Relaxed surfaces of CaPt3P (P4/nmm)

Miller indices refer to the conventional cell with roughly a = 5.6 Å, c = 5.4 Å. A slab's termination, or an adsorbate's site, needn't be the most stable one. Unless it was free, the lattice is the bulk crystal's, which may come from another functional.

A (101) slab (4 Ca, 4 P and 12 Pt atoms), relaxed in RPBE with the first 6 atoms held:
20
Lattice="5.7993 0 0 0 7.9773 0 0 0 22.5247" pbc="T T F"
Ca 4.349 2.707 10.497
Pt 1.45 3.214 11.033
Pt 0 5.642 11.492
Pt 2.9 5.642 11.492
Pt 4.349 0.093 11.952
Ca 1.45 0.599 12.488
Pt 2.979 1.984 7.74
Pt 5.72 1.984 7.74
Pt 4.349 4.265 8.055
Ca 1.45 4.863 8.515
P 1.45 1.73 9.375
P 4.349 5.934 9.507
Pt 0.076 7.729 9.609
Pt 2.824 7.729 9.609
Pt 2.981 3.496 13.359
Pt 5.718 3.496 13.359
P 1.45 5.284 13.377
P 4.349 1.63 13.602
Ca 4.349 6.195 14.24
Pt 1.45 6.791 14.977

A (101) slab (4 Ca, 4 P and 12 Pt atoms), relaxed in RPBE with the first 12 atoms held:
20
Lattice="5.7993 0 0 0 7.9773 0 0 0 22.5247" pbc="T T F"
Pt 2.979 1.984 6.49
Pt 5.72 1.984 6.49
Pt 4.349 4.265 6.805
Ca 1.45 4.863 7.265
P 1.45 1.73 8.125
P 4.349 5.934 8.257
Pt 0.076 7.729 8.359
Pt 2.824 7.729 8.359
Ca 4.349 2.707 9.247
Pt 1.45 3.214 9.783
Pt 0 5.642 10.242
Pt 2.9 5.642 10.242
Pt 4.349 0.083 10.846
Ca 1.45 0.567 11.323
Pt 2.982 3.491 12.113
Pt 5.717 3.491 12.113
P 1.45 5.274 12.121
P 4.349 1.643 12.462
Ca 4.349 6.139 13.039
Pt 1.45 6.734 13.765

A (101) slab with S added as an adsorbate (4 Ca, 4 P, 12 Pt and 1 S atoms), relaxed in RPBE with the first 11 atoms held:
21
Lattice="5.7993 0 0 0 7.9773 0 0 0 22.5247" pbc="T T F"
Pt 1.45 6.791 6.297
Ca 4.349 6.195 7.034
P 4.349 1.63 7.673
Pt 2.981 3.496 7.916
Pt 5.718 3.496 7.916
P 1.45 5.284 7.898
Ca 1.45 0.599 8.787
Pt 4.349 0.093 9.323
Pt 0 5.642 9.783
Pt 2.9 5.642 9.783
Pt 1.45 3.214 10.242
Ca 4.35 2.735 10.832
P 4.351 5.851 11.735
Pt 0.027 7.705 11.706
Pt 2.873 7.704 11.706
P 1.451 1.686 11.877
Ca 1.453 4.919 12.731
Pt 4.353 4.355 13.386
Pt 3.001 1.793 13.533
Pt 5.702 1.792 13.534
S 4.351 2.802 15.184

A (101) slab with S added as an adsorbate (4 Ca, 4 P, 12 Pt and 1 S atoms), relaxed in RPBE with the first 12 atoms held:
21
Lattice="5.7993 0 0 0 7.9773 0 0 0 22.5247" pbc="T T F"
Pt 2.979 1.984 6.49
Pt 5.72 1.984 6.49
Pt 4.349 4.265 6.805
Ca 1.45 4.863 7.265
P 1.45 1.73 8.125
P 4.349 5.934 8.257
Pt 0.076 7.729 8.359
Pt 2.824 7.729 8.359
Ca 4.349 2.707 9.247
Pt 1.45 3.214 9.783
Pt 0 5.642 10.242
Pt 2.9 5.642 10.242
Pt 4.328 0.097 10.84
Ca 1.449 0.558 11.222
Pt 5.711 3.473 12.084
P 1.451 5.234 12.149
Pt 3.001 3.402 12.16
P 4.493 1.552 12.549
Ca 4.068 6.137 13.139
Pt 0.983 6.902 13.584
S 5.198 0.545 14.382
